Relaxed crystal structures

Ce3Mn2N6 (I4/mmm), relaxed in r2SCAN:
{"group": "I4/mmm", "cell": {"a": 3.796, "c": 18.902}, "sites": [["Ce", "2a", 0, 0, 0], ["Ce", "4e", 0, 0, 0.1803], ["Mn", "4e", 0, 0, 0.4036], ["N", "4e", 0, 0, 0.2979], ["N", "8g", 0, 0.5, 0.0852]]}

Mn2IrPt (I4/mmm), relaxed in r2SCAN:
{"group": "I4/mmm", "cell": {"a": 3.937, "c": 7.295}, "sites": [["Ir", "2a", 0, 0, 0], ["Pt", "2b", 0, 0, 0.5], ["Mn", "4d", 0, 0.5, 0.25]]}

Ba3Mn4Ni2P6 (I4/mmm), relaxed in r2SCAN:
{"group": "I4/mmm", "cell": {"a": 4.005, "c": 37.959}, "sites": [["Ba", "2a", 0, 0, 0], ["Ba", "4e", 0, 0, 0.327], ["Mn", "8g", 0, 0.5, 0.0865], ["Ni", "4d", 0, 0.5, 0.25], ["P", "4e", 0, 0, 0.4497], ["P", "4e", 0, 0, 0.1227], ["P", "4e", 0, 0, 0.2234]]}

Sr3Mn4Ni2P6 (I4/mmm), relaxed in r2SCAN:
{"group": "I4/mmm", "cell": {"a": 3.944, "c": 36.159}, "sites": [["Sr", "2a", 0, 0, 0], ["Sr", "4e", 0, 0, 0.3262], ["Mn", "8g", 0, 0.5, 0.087], ["Ni", "4d", 0, 0.5, 0.25], ["P", "4e", 0, 0, 0.4515], ["P", "4e", 0, 0, 0.1255], ["P", "4e", 0, 0, 0.2208]]}

Ba3Mn4Ni2P6 (Fmmm), relaxed in r2SCAN:
{"group": "Fmmm", "cell": {"a": 5.633, "b": 16.722, "c": 12.704}, "sites": [["Ba", "4a", 0, 0, 0], ["Ba", "8h", 0, 0.3299, 0], ["Ni", "8f", 0.25, 0.25, 0.25], ["Mn", "16k", 0.25, 0.0844, 0.25], ["P", "8i", 0, 0, 0.3559], ["P", "16m", 0, 0.3282, 0.3456]]}

Ba3Mn4Ni2P6 (P-3m1), relaxed in r2SCAN:
{"group": "P-3m1", "cell": {"a": 4.065, "c": 22.283}, "sites": [["Ba", "1a", 0, 0, 0], ["Ba", "2c", 0, 0, 0.3426], ["P", "2d", "1/3", "2/3", 0.0994], ["Mn", "2d", "1/3", "2/3", 0.8668], ["Mn", "2d", "1/3", "2/3", 0.2074], ["P", "2d", "1/3", "2/3", 0.7597], ["P", "2d", "1/3", "2/3", 0.4404], ["Ni", "2d", "1/3", "2/3", 0.5363]]}
